Relaxed structures from a DFT study of these cases:
- a 2-atom In cluster on monolayer MoS2
- a single In adatom on monolayer MoS2
- a 3-atom In cluster on monolayer MoS2
- a 4-atom In cluster on monolayer MoS2
- a 5-atom In cluster on monolayer MoS2
- a 6-atom In cluster on monolayer MoS2

They can include metastable forms and reference structures, such as a clean host or a free molecule. Learned potentials proposed many of the starting structures, and made any amorphous part.

A slab (In6Mo16S32), relaxed in r2SCAN+rVV10:
54
Lattice="12.6896 0 0 6.3448 10.9895 0 0 0 21.6" pbc="T T F"
S 1.586 0.911 2.001
S 4.761 0.913 2.004
S 7.932 0.915 2.005
S 11.101 0.917 2.008
S 3.179 3.648 1.98
S 6.349 3.66 1.989
S 9.518 3.663 2.004
S 12.684 3.663 1.999
S 4.776 6.413 1.98
S 7.935 6.41 2.004
S 11.101 6.413 2.004
S 14.261 6.419 1.966
S 6.349 9.161 2.001
S 9.52 9.157 2.011
S 12.687 9.158 2.004
S 15.859 9.161 2
Mo 14.274 2.747 3.544
Mo 15.854 5.501 3.505
Mo 4.759 8.243 3.544
Mo 0 0 3.56
Mo 3.172 0.002 3.563
Mo 6.348 0.003 3.56
Mo 9.514 0.003 3.563
Mo 7.929 2.749 3.555
Mo 11.099 2.748 3.562
Mo 4.774 2.751 3.551
Mo 6.349 5.48 3.552
Mo 9.516 5.49 3.559
Mo 12.694 5.5 3.551
Mo 7.93 8.242 3.563
Mo 11.105 8.241 3.568
Mo 14.273 8.234 3.553
S 1.586 0.922 5.115
S 4.759 0.925 5.119
S 7.93 0.921 5.121
S 11.105 0.915 5.118
S 3.171 3.688 5.093
S 6.341 3.666 5.121
S 9.513 3.662 5.121
S 12.695 3.669 5.117
S 4.737 6.401 5.097
S 7.924 6.406 5.119
S 11.11 6.405 5.121
S 14.289 6.401 5.108
S 15.86 9.149 5.118
S 6.34 9.155 5.114
S 9.516 9.159 5.123
S 12.698 9.155 5.122
In 3.874 3.442 7.842
In 13.331 5.339 7.819
In 5.36 5.978 7.848
In 14.853 7.884 7.827
In 14.945 4.38 10.074
In 16.421 6.886 10.088

A slab (In6Mo16S32), relaxed in r2SCAN+rVV10:
54
Lattice="12.6896 0 0 6.3448 10.9895 0 0 0 21.6" pbc="T T F"
S 1.581 0.915 2.01
S 4.752 0.917 1.993
S 7.936 0.923 1.994
S 11.109 0.916 2.002
S 3.169 3.659 1.997
S 6.35 3.663 2.004
S 9.516 3.663 2.006
S 12.688 3.661 2.007
S 4.763 6.41 1.999
S 7.931 6.413 2.004
S 11.101 6.41 1.994
S 14.272 6.4 1.984
S 6.349 9.16 2.008
S 9.513 9.154 2.005
S 12.67 9.155 1.978
S 15.874 9.162 1.976
Mo 3.178 5.491 3.544
Mo 14.274 8.252 3.515
Mo 12.69 10.986 3.531
Mo 12.687 0 3.569
Mo 1.588 2.749 3.564
Mo 4.757 2.748 3.553
Mo 11.1 2.748 3.561
Mo 7.933 2.75 3.564
Mo 6.348 5.496 3.56
Mo 9.518 5.5 3.556
Mo 12.679 5.499 3.555
Mo 4.759 8.243 3.555
Mo 7.932 8.237 3.564
Mo 11.1 8.232 3.558
Mo 9.518 10.988 3.559
Mo 15.866 10.986 3.55
S 1.59 0.916 5.122
S 4.767 0.913 5.104
S 7.93 0.904 5.108
S 11.093 0.913 5.122
S 3.177 3.666 5.115
S 6.338 3.663 5.115
S 9.519 3.669 5.122
S 12.688 3.669 5.119
S 4.756 6.41 5.114
S 7.932 6.407 5.123
S 11.106 6.415 5.125
S 14.279 6.433 5.085
S 6.339 9.153 5.125
S 9.525 9.157 5.122
S 12.706 9.157 5.112
S 15.854 9.155 5.108
In 11.837 9.058 7.829
In 8.517 0.258 7.916
In 13.579 6.709 7.906
In 16.59 8.886 7.907
In 13.291 10.201 10.108
In 15.006 7.834 10.155

A slab (In6Mo16S32), relaxed in PBEsol:
54
Lattice="12.5632 0 0 6.2816 10.8801 0 0 0 21.3849" pbc="T T F"
S 4.676 0.914 1.936
S 7.845 0.902 1.894
S 11.02 0.904 1.946
S 6.256 3.648 1.948
S 9.44 3.652 1.936
S 12.556 9.044 1.949
S 15.714 9.043 1.946
S 1.57 0.905 1.984
S 3.131 3.634 1.977
S 12.588 3.641 1.96
S 4.705 6.347 1.981
S 10.997 6.347 1.971
S 14.137 6.327 1.969
S 7.851 6.359 1.98
S 6.294 9.057 1.981
S 9.414 9.063 1.988
Mo 3.148 0.004 3.539
Mo 6.263 0.017 3.467
Mo 9.41 -0.001 3.465
Mo 4.705 2.708 3.517
Mo 7.85 2.713 3.452
Mo 11.01 2.732 3.495
Mo 14.132 2.722 3.54
Mo 6.282 5.447 3.534
Mo 9.425 5.448 3.529
Mo 12.561 5.441 3.538
Mo 15.702 5.439 3.544
Mo 14.144 8.146 3.508
Mo 4.72 8.165 3.536
Mo 10.99 8.151 3.532
Mo 6.282 10.865 3.536
Mo 7.85 8.157 3.557
S 7.846 0.918 5.009
S 10.953 0.92 5.049
S 1.569 0.902 5.098
S 4.741 0.906 5.086
S 3.153 3.619 5.098
S 6.32 3.597 5.067
S 9.411 3.595 5.056
S 12.548 3.621 5.094
S 4.715 6.348 5.104
S 7.855 6.326 5.11
S 10.991 6.348 5.108
S 14.131 6.36 5.101
S 6.27 9.07 5.117
S 9.436 9.068 5.105
S 12.582 9.096 5.055
S 15.68 9.099 5.068
In 7.198 0.901 7.618
In 10.326 1.072 7.721
In 9.277 3.848 7.788
In 12.689 8.778 7.832
In 6.215 3.796 7.858
In 15.758 9.109 7.885

A slab (In6Mo16S32), relaxed in rev-vdW-DF2:
54
Lattice="12.6803 0 0 6.3402 10.9815 0 0 0 21.5842" pbc="T T F"
S 7.917 0.908 1.931
S 1.586 0.915 2.004
S 4.727 0.919 1.965
S 11.114 0.913 1.974
S 3.16 3.663 1.999
S 6.318 3.681 1.975
S 9.525 3.681 1.964
S 12.7 3.67 1.984
S 4.754 6.41 2.001
S 7.922 6.415 1.997
S 11.099 6.407 1.99
S 14.269 6.385 1.988
S 6.349 9.142 1.995
S 12.671 9.139 1.975
S 15.863 9.134 1.971
S 9.506 9.151 2.004
Mo 6.321 0.018 3.515
Mo 7.922 2.739 3.495
Mo 11.113 2.758 3.533
Mo 14.275 8.22 3.535
Mo 15.837 10.98 3.511
Mo 3.175 0.003 3.571
Mo 4.749 2.732 3.55
Mo 14.262 2.747 3.573
Mo 3.17 5.489 3.571
Mo 6.342 5.499 3.567
Mo 9.512 5.501 3.557
Mo 12.678 5.491 3.567
Mo 4.768 8.242 3.568
Mo 7.924 8.236 3.578
Mo 11.091 8.226 3.562
Mo 6.343 10.964 3.563
S 1.581 0.908 5.141
S 4.773 0.916 5.133
S 7.923 0.928 5.069
S 11.067 0.923 5.094
S 6.372 3.636 5.11
S 9.499 3.636 5.098
S 3.18 3.655 5.139
S 12.668 3.659 5.138
S 4.757 6.408 5.143
S 7.93 6.395 5.146
S 11.093 6.406 5.146
S 14.265 6.417 5.138
S 9.519 9.151 5.144
S 12.699 9.17 5.098
S 15.827 9.174 5.11
S 6.337 9.155 5.155
In 7.254 0.907 7.759
In 10.457 1.107 7.844
In 9.423 3.989 7.903
In 12.796 8.787 7.949
In 6.242 3.887 7.979
In 15.973 9.13 7.997

A slab (In6Mo16S32), relaxed in PBEsol:
54
Lattice="12.5632 0 0 6.2816 10.8801 0 0 0 21.3849" pbc="T T F"
S 3.147 3.609 1.939
S 4.731 6.349 1.939
S 14.117 6.356 1.926
S 1.571 0.901 1.961
S 4.714 0.903 1.967
S 7.851 0.906 1.967
S 10.989 0.908 1.967
S 6.286 3.624 1.95
S 9.422 3.628 1.966
S 12.557 3.627 1.96
S 7.857 6.347 1.967
S 10.99 6.35 1.969
S 6.287 9.069 1.961
S 9.427 9.064 1.974
S 12.56 9.068 1.969
S 15.7 9.071 1.961
Mo 0 0 3.523
Mo 3.141 0.001 3.528
Mo 6.285 0.003 3.527
Mo 9.42 0.003 3.527
Mo 4.725 2.725 3.516
Mo 7.849 2.722 3.52
Mo 10.989 2.721 3.526
Mo 14.132 2.72 3.508
Mo 6.285 5.426 3.516
Mo 9.421 5.435 3.527
Mo 12.569 5.445 3.516
Mo 15.697 5.445 3.465
Mo 4.711 8.161 3.507
Mo 7.851 8.16 3.528
Mo 10.996 8.159 3.536
Mo 14.131 8.152 3.517
S 1.569 0.913 5.08
S 4.71 0.918 5.088
S 7.852 0.913 5.089
S 10.995 0.906 5.084
S 6.273 3.632 5.091
S 9.417 3.624 5.089
S 12.571 3.633 5.085
S 3.137 3.653 5.061
S 4.686 6.338 5.062
S 7.842 6.342 5.089
S 11.001 6.339 5.092
S 14.153 6.334 5.071
S 6.276 9.065 5.08
S 9.421 9.068 5.092
S 12.574 9.063 5.093
S 15.704 9.056 5.084
In 13.263 5.192 7.73
In 14.776 7.742 7.723
In 3.91 3.34 7.766
In 5.379 5.883 7.766
In 14.868 4.274 10.006
In 16.318 6.778 10.013

A slab (In6Mo16S32), relaxed in rev-vdW-DF2:
54
Lattice="12.6803 0 0 6.3402 10.9815 0 0 0 21.5842" pbc="T T F"
S 1.585 0.91 1.985
S 4.758 0.912 1.989
S 7.925 0.915 1.989
S 11.093 0.916 1.991
S 3.176 3.647 1.967
S 6.344 3.658 1.973
S 9.51 3.661 1.989
S 12.675 3.662 1.985
S 4.77 6.407 1.966
S 7.929 6.405 1.989
S 11.093 6.408 1.99
S 14.252 6.414 1.954
S 9.514 9.149 1.995
S 6.345 9.153 1.984
S 12.678 9.152 1.99
S 15.846 9.155 1.984
Mo 1.584 2.744 3.541
Mo 4.769 2.75 3.549
Mo 6.343 5.476 3.549
Mo 15.842 5.496 3.508
Mo 4.756 8.238 3.54
Mo 0 0 3.556
Mo 3.17 0.001 3.559
Mo 6.344 0.003 3.557
Mo 9.508 0.003 3.559
Mo 7.922 2.747 3.552
Mo 11.091 2.746 3.559
Mo 9.51 5.486 3.557
Mo 12.686 5.497 3.55
Mo 7.924 8.236 3.559
Mo 11.097 8.235 3.566
Mo 14.263 8.228 3.551
S 1.584 0.919 5.123
S 4.756 0.924 5.128
S 7.925 0.92 5.131
S 11.098 0.914 5.127
S 3.166 3.684 5.108
S 6.335 3.664 5.131
S 9.506 3.659 5.131
S 12.686 3.663 5.124
S 4.733 6.399 5.107
S 7.918 6.401 5.128
S 11.101 6.4 5.131
S 14.279 6.398 5.12
S 6.335 9.149 5.122
S 12.688 9.149 5.132
S 15.852 9.145 5.125
S 9.508 9.152 5.133
In 3.965 3.303 7.882
In 13.256 5.27 7.854
In 5.466 5.927 7.881
In 14.792 7.886 7.855
In 14.957 4.31 10.12
In 16.436 6.858 10.131
